Relaxed structures: P42/mnm TiO2(110) on Pm-3m SrZrO3(110)

4 cells of TiO2(110) on 3 of SrZrO3(110), with [001] along [1-10]; the film is strained by −1.0% and −4.3% in the plane and +0.5% along its normal. The learned potential PET-MAD placed the film on the substrate, for up to three pairs of terminations. DFT then relaxed up to 6 Å on each side of the interface, with the rest of the substrate held and the rest of the film rigid, and the same atoms of each slab alone.

The interface (159 O, 21 Sr, 48 Ti and 21 Zr atoms), relaxed in r2SCAN+rVV10:
249
Lattice="0 5.8546 0 -12.4195 0 0 0 0 53.76" pbc="T T F"
O -10.345 4.827 7.151
O -6.205 4.827 7.151
O -2.065 4.827 7.151
O -12.417 2.68 7.859
O -8.277 2.68 7.859
O -4.138 2.68 7.859
Sr -12.418 0.119 8.008
Sr -8.278 0.119 8.008
Sr -4.138 0.119 8.008
Zr -10.348 3.133 8.062
Zr -6.208 3.133 8.062
Zr -2.068 3.133 8.062
O -10.348 1.164 9.222
O -6.208 1.164 9.222
O -2.068 1.164 9.222
O -10.351 4.005 9.822
O -6.211 4.005 9.822
O -2.071 4.005 9.822
Zr -10.349 0.033 10.9
Zr -6.21 0.033 10.9
Zr -2.07 0.033 10.9
O -8.279 5.761 10.941
O -4.139 5.761 10.941
O 0.001 5.761 10.941
Sr -8.28 3.079 11.106
Sr -4.14 3.079 11.106
Sr 0 3.079 11.106
O -10.35 1.464 12.416
O -6.21 1.464 12.416
O -2.07 1.464 12.416
O -10.35 4.391 12.416
O -6.21 4.391 12.416
O -2.07 4.391 12.416
Sr -8.28 0 13.88
Sr -4.14 0 13.88
Sr 0 0 13.88
Zr -10.35 2.927 13.88
O -8.28 2.927 13.88
Zr -6.21 2.927 13.88
O -4.14 2.927 13.88
Zr -2.07 2.927 13.88
O 0 2.927 13.88
O -10.35 1.464 15.343
O -6.21 1.464 15.343
O -2.07 1.464 15.343
O -10.35 4.391 15.343
O -6.21 4.391 15.343
O -2.07 4.391 15.343
Zr -10.35 0 16.807
O -8.28 0 16.807
Zr -6.21 0 16.807
O -4.14 0 16.807
Zr -2.07 0 16.807
O 0 0 16.807
Sr -8.28 2.927 16.807
Sr -4.14 2.927 16.807
Sr 0 2.927 16.807
O -10.35 1.464 18.271
O -6.21 1.464 18.271
O -2.07 1.464 18.271
O -10.35 4.391 18.271
O -6.21 4.391 18.271
O -2.07 4.391 18.271
Sr -8.28 0 19.734
Sr -4.14 0 19.734
Sr 0 0 19.734
Zr -10.35 2.927 19.734
O -8.28 2.927 19.734
Zr -6.21 2.927 19.734
O -4.14 2.927 19.734
Zr -2.07 2.927 19.734
O 0 2.927 19.734
O -10.35 1.464 21.198
O -6.21 1.464 21.198
O -2.07 1.464 21.198
O -10.35 4.391 21.198
O -6.21 4.391 21.198
O -2.07 4.391 21.198
O -4.121 0.162 22.601
Sr -4.166 2.878 22.61
Sr -8.111 2.955 22.626
Sr -0.054 3.065 22.621
O -8.285 0.007 22.674
Zr -2.06 0.021 22.681
O -12.418 5.707 22.7
Zr -10.333 5.848 22.662
Zr -6.205 5.824 22.663
O -10.244 3.998 23.703
O -6.045 3.993 23.758
O -2.32 4.319 24.127
O -6.256 1.183 24.277
O -1.924 1.365 24.305
O -10.441 1.069 24.519
Sr -4.211 0.027 25.24
O -12.408 3.213 25.196
O -8.281 2.809 25.266
Zr -10.342 2.997 25.33
O -4.131 2.412 25.526
Sr -12.415 0.001 25.638
Sr -8.108 0.093 25.585
Zr -6.177 2.993 25.594
Zr -2.12 2.966 25.633
O -6.037 4.762 26.238
O -10.114 4.682 26.558
O -3.304 4.425 26.894
O -1.2 1.764 27.284
O -7.11 1.71 27.565
O -0.958 4.575 27.569
O -7.84 4.619 27.866
O -11.341 3.078 28.292
Ti -9.875 4.615 28.35
O -11.418 0.161 28.402
Ti -3.888 4.547 28.521
O -5.191 0.193 28.614
Ti -0.836 3.003 28.596
O -5.214 3.12 28.634
Ti -7.12 0.234 28.869
O -9.11 0.44 28.908
Ti -7.219 3.095 28.896
Ti -0.869 0.03 28.957
O -2.757 0.278 28.951
O -9.115 2.968 29.03
O -2.762 3.031 29.043
Ti -10.554 1.639 29.226
Ti -4.063 1.664 29.18
O -0.449 1.65 29.978
O -7.06 1.653 30.194
O -0.766 4.543 30.168
O -6.994 4.61 30.213
O -10.251 4.631 30.919
O -4.033 4.615 30.947
O -10.329 1.675 31.012
O -4.143 1.663 30.953
O -2.106 0.251 32.061
O -2.107 3.063 32.093
Ti -10.203 3.291 32.092
Ti -4.01 3.26 32.119
Ti -7.09 4.591 32.128
Ti -0.947 4.576 32.129
O -12.116 0.161 32.231
O -8.325 0.204 32.158
O -5.893 0.208 32.242
Ti -7.107 1.665 32.228
O -8.323 3.123 32.166
O -5.894 3.119 32.243
O -12.113 3.155 32.248
Ti -10.199 0.244 32.334
Ti -4.003 0.232 32.316
Ti -0.808 1.661 32.272
O -10.207 1.666 33.504
O -3.997 1.666 33.504
O -10.207 4.593 33.504
O -3.997 4.593 33.504
O -7.1 1.666 34.188
O -0.89 1.666 34.188
O -7.1 4.593 34.188
O -0.89 4.593 34.188
O -11.422 0.199 35.478
O -8.988 0.205 35.472
Ti -7.1 0.203 35.476
O -5.213 0.199 35.478
O -2.779 0.205 35.472
Ti -0.89 0.203 35.476
Ti -10.205 1.665 35.476
Ti -3.995 1.665 35.476
O -11.422 3.126 35.478
O -8.988 3.133 35.472
Ti -7.1 3.13 35.476
O -5.213 3.126 35.478
O -2.779 3.133 35.472
Ti -0.89 3.13 35.476
Ti -10.205 4.593 35.476
Ti -3.995 4.593 35.476
O -7.102 1.666 36.764
O -0.892 1.666 36.764
O -7.102 4.593 36.764
O -0.892 4.593 36.764
O -10.205 1.666 37.448
O -3.995 1.666 37.448
O -10.205 4.593 37.448
O -3.995 4.593 37.448
O -12.093 0.205 38.733
Ti -10.204 0.203 38.736
O -8.318 0.199 38.738
O -5.883 0.205 38.733
Ti -3.995 0.203 38.736
O -2.108 0.199 38.738
Ti -7.1 1.665 38.736
Ti -0.89 1.665 38.736
O -12.093 3.133 38.733
Ti -10.204 3.13 38.736
O -8.318 3.126 38.738
O -5.883 3.133 38.733
Ti -3.995 3.13 38.736
O -2.108 3.126 38.738
Ti -7.1 4.593 38.736
Ti -0.89 4.593 38.736
O -10.207 1.666 40.024
O -3.997 1.666 40.024
O -10.207 4.593 40.024
O -3.997 4.593 40.024
O -7.1 1.666 40.708
O -0.89 1.666 40.708
O -7.1 4.593 40.708
O -0.89 4.593 40.708
Ti -7.096 0.205 41.879
Ti -0.886 0.205 41.879
Ti -7.096 3.132 41.879
Ti -0.886 3.132 41.879
O -11.445 0.199 42.047
O -8.965 0.199 42.049
O -5.235 0.199 42.047
O -2.755 0.199 42.049
O -11.445 3.126 42.047
O -8.965 3.126 42.049
O -5.235 3.126 42.047
O -2.755 3.126 42.049
Ti -10.202 1.664 42.191
Ti -3.993 1.664 42.191
Ti -10.202 4.591 42.191
Ti -3.993 4.591 42.191
O -7.099 1.666 43.262
O -0.89 1.666 43.262
O -7.099 4.593 43.262
O -0.89 4.593 43.262
O -10.209 1.662 44.032
O -3.999 1.662 44.032
O -10.209 4.589 44.032
O -3.999 4.589 44.032
Ti -7.1 1.666 45.039
Ti -0.89 1.666 45.039
Ti -7.1 4.593 45.039
Ti -0.89 4.593 45.039
O -12.136 0.202 45.422
O -8.276 0.201 45.407
O -5.927 0.202 45.422
O -2.066 0.201 45.407
O -12.136 3.13 45.422
O -8.276 3.128 45.407
O -5.927 3.13 45.422
O -2.066 3.128 45.407
Ti -10.206 0.215 45.553
Ti -3.996 0.215 45.553
Ti -10.206 3.142 45.553
Ti -3.996 3.142 45.553
O -10.199 1.671 46.627
O -3.99 1.671 46.627
O -10.199 4.598 46.627
O -3.99 4.598 46.627

The strained slab of P42/mnm TiO2(110) alone (96 O and 48 Ti atoms), relaxed in r2SCAN+rVV10:
144
Lattice="0 5.8546 0 -12.4195 0 0 0 0 33.6" pbc="T T F"
O -7.121 1.643 7.287
O -0.91 1.642 7.288
O -7.054 4.57 7.287
O -0.845 4.57 7.288
Ti -7.087 0.179 8.36
Ti -0.878 0.179 8.361
Ti -7.088 3.106 8.36
Ti -0.878 3.106 8.361
O -9.022 0.137 8.479
O -2.812 0.137 8.48
O -11.362 0.221 8.478
O -5.152 0.221 8.478
O -11.362 3.064 8.478
O -9.022 3.149 8.479
O -5.153 3.064 8.478
O -2.812 3.149 8.48
Ti -10.116 1.642 8.85
Ti -3.907 1.642 8.85
Ti -10.269 4.57 8.85
Ti -4.059 4.57 8.85
O -7.124 1.643 9.884
O -0.914 1.643 9.885
O -7.05 4.57 9.884
O -0.841 4.57 9.885
O -10.177 1.643 10.635
O -3.967 1.643 10.635
O -10.21 4.57 10.635
O -4.001 4.571 10.635
Ti -7.096 1.642 11.73
Ti -0.886 1.642 11.731
Ti -7.08 4.57 11.73
Ti -0.87 4.569 11.731
O -12.06 0.189 11.873
O -8.327 0.17 11.873
O -5.85 0.189 11.873
O -2.117 0.171 11.874
O -12.06 3.098 11.874
O -8.327 3.117 11.873
O -5.85 3.098 11.873
O -2.117 3.117 11.873
Ti -10.193 0.176 12.019
Ti -3.983 0.176 12.018
Ti -10.193 3.104 12.017
Ti -3.983 3.103 12.019
O -10.194 1.643 13.198
O -3.984 1.643 13.198
O -10.194 4.57 13.198
O -3.984 4.57 13.198
O -7.087 1.643 13.882
O -0.878 1.643 13.882
O -7.087 4.57 13.882
O -0.878 4.57 13.882
O -11.41 0.176 15.172
O -8.976 0.182 15.167
Ti -7.087 0.18 15.171
O -5.2 0.176 15.172
O -2.766 0.182 15.167
Ti -0.877 0.18 15.171
Ti -10.192 1.642 15.17
Ti -3.982 1.642 15.17
O -11.41 3.103 15.172
O -8.976 3.109 15.167
Ti -7.087 3.107 15.171
O -5.2 3.103 15.172
O -2.766 3.109 15.167
Ti -0.877 3.107 15.171
Ti -10.192 4.57 15.17
Ti -3.982 4.57 15.17
O -7.089 1.643 16.458
O -0.879 1.643 16.458
O -7.089 4.57 16.458
O -0.879 4.57 16.458
O -10.192 1.643 17.142
O -3.983 1.643 17.142
O -10.192 4.57 17.142
O -3.983 4.57 17.142
O -12.081 0.182 18.427
Ti -10.192 0.18 18.431
O -8.305 0.176 18.432
O -5.871 0.182 18.427
Ti -3.982 0.18 18.431
O -2.095 0.176 18.432
Ti -7.087 1.642 18.43
Ti -0.878 1.642 18.43
O -12.081 3.109 18.427
Ti -10.192 3.107 18.431
O -8.305 3.103 18.432
O -5.871 3.109 18.427
Ti -3.982 3.107 18.431
O -2.095 3.103 18.432
Ti -7.087 4.57 18.43
Ti -0.878 4.57 18.43
O -10.194 1.643 19.718
O -3.984 1.643 19.718
O -10.194 4.57 19.718
O -3.984 4.57 19.718
O -7.087 1.643 20.403
O -0.878 1.643 20.403
O -7.087 4.57 20.403
O -0.878 4.57 20.403
Ti -7.083 0.182 21.573
Ti -0.874 0.182 21.573
Ti -7.083 3.109 21.573
Ti -0.874 3.109 21.573
O -11.432 0.176 21.742
O -8.952 0.175 21.743
O -5.222 0.176 21.742
O -2.742 0.175 21.743
O -11.432 3.103 21.742
O -8.952 3.103 21.743
O -5.222 3.103 21.742
O -2.742 3.103 21.743
Ti -10.19 1.641 21.886
Ti -3.98 1.641 21.886
Ti -10.19 4.568 21.886
Ti -3.98 4.568 21.886
O -7.087 1.643 22.956
O -0.877 1.643 22.956
O -7.087 4.57 22.956
O -0.877 4.57 22.956
O -10.196 1.639 23.727
O -3.986 1.639 23.727
O -10.196 4.566 23.727
O -3.986 4.566 23.727
Ti -7.087 1.643 24.733
Ti -0.878 1.643 24.733
Ti -7.087 4.57 24.733
Ti -0.878 4.57 24.733
O -12.124 0.179 25.116
O -8.263 0.178 25.102
O -5.914 0.179 25.116
O -2.053 0.178 25.102
O -12.124 3.106 25.116
O -8.263 3.105 25.102
O -5.914 3.106 25.116
O -2.053 3.105 25.102
Ti -10.194 0.192 25.247
Ti -3.984 0.192 25.247
Ti -10.194 3.119 25.247
Ti -3.984 3.119 25.247
O -10.187 1.648 26.322
O -3.977 1.648 26.322
O -10.187 4.575 26.322
O -3.977 4.575 26.322
